Relaxed crystal structures

LiCrP2Se6 (C2), relaxed in r2SCAN+rVV10:
{"group": "C2", "cell": {"a": 6.25, "b": 10.828, "c": 7.012, "beta": 106.66}, "sites": [["Li", "2a", 0, 0, 0], ["Cr", "2a", 0, 0.6658, 0], ["P", "4c", 0.0526, 0.3328, 0.1627], ["Se", "4c", 0.2307, 0.5087, 0.2487], ["Se", "4c", 0.2325, 0.669, 0.7534], ["Se", "4c", 0.2396, 0.8204, 0.2469]]}

Sr2CrReO6 (I4/m), relaxed in r2SCAN+rVV10:
{"group": "I4/m", "cell": {"a": 5.501, "c": 7.794}, "sites": [["Sr", "4d", 0, 0.5, 0.25], ["Cr", "2a", 0, 0, 0], ["Re", "2b", 0, 0, 0.5], ["O", "4e", 0, 0, 0.2503], ["O", "8h", 0.2631, 0.2375, 0]]}

Ca2CrReO6 (P21/c), relaxed in r2SCAN+rVV10:
{"group": "P2_1/n", "cell": {"a": 5.342, "b": 5.483, "c": 7.574, "beta": 90.01}, "sites": [["Ca", "4e", 0.9888, 0.0475, 0.2501], ["Cr", "2c", 0.5, 0, 0.5], ["Re", "2b", 0.5, 0, 0], ["O", "4e", 0.0792, 0.4796, 0.2519], ["O", "4e", 0.7066, 0.2948, 0.0441], ["O", "4e", 0.7066, 0.2952, 0.4595]]}

Mg2CrReO6 (R3), relaxed in r2SCAN+rVV10:
{"group": "R3", "cell": {"a": 5.07, "c": 13.669}, "sites": [["Mg", "3a", 0, 0, 0.287], ["Mg", "3a", 0, 0, 0.7885], ["Cr", "3a", 0, 0, -0.0058], ["Re", "3a", 0, 0, 0.4926], ["O", "9b", 0.0422, 0.3541, 0.0665], ["O", "9b", 0.655, 0.9574, 0.5673]]}

Ca2CrReO6 (R-3), relaxed in r2SCAN+rVV10:
{"group": "R-3", "cell": {"a": 5.439, "c": 13.036}, "sites": [["Ca", "6c", 0, 0, 0.2491], ["Cr", "3a", 0, 0, 0], ["Re", "3b", 0, 0, 0.5], ["O", "18f", 0.0004, 0.4285, 0.2499]]}

MnGeN2 (Pna21), relaxed in r2SCAN+rVV10:
{"group": "Pna2_1", "cell": {"a": 5.434, "b": 6.593, "c": 5.245}, "sites": [["Mn", "4a", 0.0777, 0.6252, 0], ["Ge", "4a", 0.0725, 0.125, 0.0004], ["N", "4a", 0.0632, 0.1051, 0.3549], ["N", "4a", 0.1013, 0.6455, 0.3971]]}

Mn2CrGe2N5 (P21), relaxed in r2SCAN+rVV10:
{"group": "P2_1", "cell": {"a": 5.401, "b": 5.301, "c": 8.468, "beta": 108.1}, "sites": [["Cr", "2a", 0.1544, 0, 0.0044], ["Mn", "2a", 0.7718, 0.0072, 0.1937], ["Mn", "2a", 0.3594, 0.0112, 0.3877], ["Ge", "2a", 0.9656, 0.0058, 0.5987], ["Ge", "2a", 0.5609, 0.0102, 0.7974], ["N", "2a", 0.1937, 0.3629, 0.023], ["N", "2a", 0.773, 0.4016, 0.2084], ["N", "2a", 0.3587, 0.4045, 0.3919], ["N", "2a", 0.979, 0.3568, 0.5848], ["N", "2a", 0.5757, 0.3577, 0.8136]]}

La2CrVO6 (P21/c), relaxed in r2SCAN+rVV10:
{"group": "P2_1/n", "cell": {"a": 5.534, "b": 5.513, "c": 7.721, "beta": 90.03}, "sites": [["La", "4e", 0.9951, 0.0259, 0.2509], ["Cr", "2c", 0.5, 0, 0.5], ["V", "2b", 0.5, 0, 0], ["O", "4e", 0.0663, 0.4916, 0.2504], ["O", "4e", 0.7251, 0.284, 0.0378], ["O", "4e", 0.7208, 0.2804, 0.4657]]}

La2Cr2O5N (P1), relaxed in r2SCAN+rVV10:
{"group": "P1", "cell": {"a": 5.443, "b": 5.512, "c": 7.702, "alpha": 90, "beta": 90.43, "gamma": 90.44}, "sites": [["La", "1a", 0, 0, 0], ["La", "1a", 0.0152, 0.9955, 0.4979], ["La", "1a", 0.5115, 0.4791, 0.9934], ["La", "1a", 0.5278, 0.4871, 0.4927], ["Cr", "1a", 0.0158, 0.5075, 0.2446], ["Cr", "1a", 0.0167, 0.493, 0.7439], ["Cr", "1a", 0.5027, 0.9549, 0.2475], ["Cr", "1a", 0.5129, 0.9869, 0.7433], ["O", "1a", 0.0087, 0.5551, 0.994], ["O", "1a", 0.0193, 0.4307, 0.4928], ["O", "1a", 0.2459, 0.2206, 0.7812], ["O", "1a", 0.2668, 0.2422, 0.2059], ["O", "1a", 0.286, 0.7194, 0.7119], ["O", "1a", 0.5026, 0.0541, 0.4915], ["O", "1a", 0.5324, 0.9259, 0.9968], ["O", "1a", 0.7462, 0.2578, 0.7704], ["O", "1a", 0.763, 0.2518, 0.2129], ["O", "1a", 0.7833, 0.7589, 0.7098], ["N", "1a", 0.2676, 0.747, 0.2657], ["N", "1a", 0.7656, 0.7542, 0.289]]}

Mn2CrHf2N5 (R3m), relaxed in r2SCAN+rVV10:
{"group": "R3m", "cell": {"a": 3.178, "c": 39.304}, "sites": [["Mn", "3a", 0, 0, 0.3579], ["Mn", "3a", 0, 0, 0.4962], ["Cr", "3a", 0, 0, 0.6362], ["Hf", "3a", 0, 0, 0.7668], ["Hf", "3a", 0, 0, 0.9052], ["N", "3a", 0, 0, -0.002], ["N", "3a", 0, 0, 0.4082], ["N", "3a", 0, 0, 0.1354], ["N", "3a", 0, 0, 0.5466], ["N", "3a", 0, 0, 0.2734]]}

Mn2CrTi2N5 (R3m), relaxed in r2SCAN+rVV10:
{"group": "R3m", "cell": {"a": 3.022, "c": 38.758}, "sites": [["Mn", "3a", 0, 0, 0.3616], ["Mn", "3a", 0, 0, 0.4981], ["Cr", "3a", 0, 0, 0.6362], ["Ti", "3a", 0, 0, 0.7692], ["Ti", "3a", 0, 0, 0.9059], ["N", "3a", 0, 0, -0.0003], ["N", "3a", 0, 0, 0.412], ["N", "3a", 0, 0, 0.1367], ["N", "3a", 0, 0, 0.5486], ["N", "3a", 0, 0, 0.2729]]}

MnHfN2 (P3m1), relaxed in r2SCAN+rVV10:
{"group": "P3m1", "cell": {"a": 3.227, "c": 5.39}, "sites": [["N", "1a", 0, 0, 0], ["Mn", "1b", "1/3", "2/3", 0.197], ["N", "1b", "1/3", "2/3", 0.5643], ["Hf", "1c", "2/3", "1/3", 0.7441]]}

Mn2CrHf2N5 (Cmc21), relaxed in r2SCAN+rVV10:
{"group": "Cmc2_1", "cell": {"a": 3.185, "b": 5.512, "c": 26.18}, "sites": [["Mn", "4a", 0, 0.0078, 0], ["Mn", "4a", 0, 0.3055, 0.1642], ["Cr", "4a", 0, 0.3431, 0.582], ["Hf", "4a", 0, 0.0088, 0.7779], ["Hf", "4a", 0, 0.323, 0.3868], ["N", "4a", 0, 0.01, 0.9234], ["N", "4a", 0, 0.0136, 0.6257], ["N", "4a", 0, 0.3245, 0.2412], ["N", "4a", 0, 0.3277, 0.0382], ["N", "4a", 0, 0.3428, 0.8323]]}

Mn2CrTi2N5 (R3m), relaxed in r2SCAN+rVV10:
{"group": "R3m", "cell": {"a": 3.02, "c": 77.622}, "sites": [["Mn", "3a", 0, 0, 0.6809], ["Mn", "3a", 0, 0, 0.7491], ["Mn", "3a", 0, 0, 0.8174], ["Mn", "3a", 0, 0, 0.8856], ["Cr", "3a", 0, 0, 0.9546], ["Cr", "3a", 0, 0, 0.3183], ["Ti", "3a", 0, 0, 0.3847], ["Ti", "3a", 0, 0, 0.4529], ["Ti", "3a", 0, 0, 0.5212], ["Ti", "3a", 0, 0, 0.5894], ["N", "3a", 0, 0, 0], ["N", "3a", 0, 0, 0.0684], ["N", "3a", 0, 0, 0.1367], ["N", "3a", 0, 0, 0.2049], ["N", "3a", 0, 0, 0.2729], ["N", "3a", 0, 0, 0.7061], ["N", "3a", 0, 0, 0.7744], ["N", "3a", 0, 0, 0.8426], ["N", "3a", 0, 0, 0.9108], ["N", "3a", 0, 0, 0.6363]]}

Mn2CrTi2N5 (Cm), relaxed in r2SCAN+rVV10:
{"group": "Cm", "cell": {"a": 5.2, "b": 3.042, "c": 13.055, "beta": 98.28}, "sites": [["Mn", "2a", 0, 0, 0], ["Mn", "2a", 0.1357, 0, 0.4094], ["Cr", "2a", 0.2847, 0, 0.8237], ["Ti", "2a", 0.416, 0, 0.2229], ["Ti", "2a", 0.551, 0, 0.633], ["N", "2a", 0.0531, 0, 0.1514], ["N", "2a", 0.1869, 0, 0.561], ["N", "2a", 0.6465, 0, 0.9144], ["N", "2a", 0.7802, 0, 0.3253], ["N", "2a", 0.9145, 0, 0.7338]]}

Mn2CrHf2N5 (R3m), relaxed in r2SCAN+rVV10:
{"group": "R3m", "cell": {"a": 3.157, "c": 37.705}, "sites": [["Mn", "3a", 0, 0, 0.7], ["Mn", "3a", 0, 0, 0.5038], ["Cr", "3a", 0, 0, 0.3071], ["Hf", "3a", 0, 0, 0.1031], ["Hf", "3a", 0, 0, 0.9072], ["N", "3a", 0, 0, 0.0014], ["N", "3a", 0, 0, 0.2102], ["N", "3a", 0, 0, 0.4062], ["N", "3a", 0, 0, 0.6073], ["N", "3a", 0, 0, 0.8034]]}

Mn2CrHf2N5 (R3m), relaxed in HSE06+D3:
{"group": "R3m", "cell": {"a": 3.167, "c": 39.372}, "sites": [["Mn", "3a", 0, 0, 0.3579], ["Mn", "3a", 0, 0, 0.4963], ["Cr", "3a", 0, 0, 0.6359], ["Hf", "3a", 0, 0, 0.7668], ["Hf", "3a", 0, 0, 0.9053], ["N", "3a", 0, 0, 0.9969], ["N", "3a", 0, 0, 0.4084], ["N", "3a", 0, 0, 0.1351], ["N", "3a", 0, 0, 0.5468], ["N", "3a", 0, 0, 0.2732]]}

Mn2CrHf2N5 (R-3m), relaxed in r2SCAN+rVV10:
{"group": "R-3m", "cell": {"a": 3.183, "c": 39.238}, "sites": [["Cr", "3a", 0, 0, 0], ["Mn", "6c", 0, 0, 0.2786], ["Hf", "6c", 0, 0, 0.1303], ["N", "6c", 0, 0, 0.3626], ["N", "6c", 0, 0, 0.2274], ["N", "3b", 0, 0, 0.5]]}

Mn2CrHf2N5 (P21/m), relaxed in r2SCAN+rVV10:
{"group": "P2_1/m", "cell": {"a": 5.42, "b": 3.155, "c": 12.833, "beta": 98.58}, "sites": [["Mn", "2e", 0.1302, 0.25, 0.2107], ["Mn", "2e", 0.3363, 0.25, 0.8014], ["Cr", "2e", 0.9495, 0.25, 0.5966], ["Hf", "2e", 0.5546, 0.25, 0.3947], ["Hf", "2e", 0.7485, 0.25, 0.9943], ["N", "2e", 0.0538, 0.25, 0.9056], ["N", "2e", 0.2432, 0.25, 0.4993], ["N", "2e", 0.4546, 0.25, 0.0958], ["N", "2e", 0.6496, 0.25, 0.6898], ["N", "2e", 0.8606, 0.25, 0.3119]]}

Mn2CrHf2N5 (P1), relaxed in r2SCAN+rVV10:
{"group": "P1", "cell": {"a": 3.145, "b": 5.416, "c": 6.915, "alpha": 96.82, "beta": 102.97, "gamma": 106.83}, "sites": [["Mn", "1a", 0, 0, 0], ["Mn", "1a", 0.2871, 0.8228, 0.6111], ["Cr", "1a", 0.4598, 0.635, 0.2203], ["Hf", "1a", 0.6569, 0.4264, 0.8256], ["Hf", "1a", 0.8415, 0.2192, 0.4006], ["N", "1a", 0.1507, 0.9251, 0.3095], ["N", "1a", 0.3439, 0.716, 0.9208], ["N", "1a", 0.5425, 0.5106, 0.5054], ["N", "1a", 0.7814, 0.3617, 0.1261], ["N", "1a", 0.9627, 0.1443, 0.7168]]}

MnHfN2 (I41/amd), relaxed in r2SCAN+rVV10:
{"group": "I4_1/amd", "origin": 1, "cell": {"a": 4.368, "c": 9.362}, "sites": [["Mn", "4a", 0, 0, 0], ["Hf", "4b", 0, 0, 0.5], ["N", "8e", 0, 0, 0.2629]]}
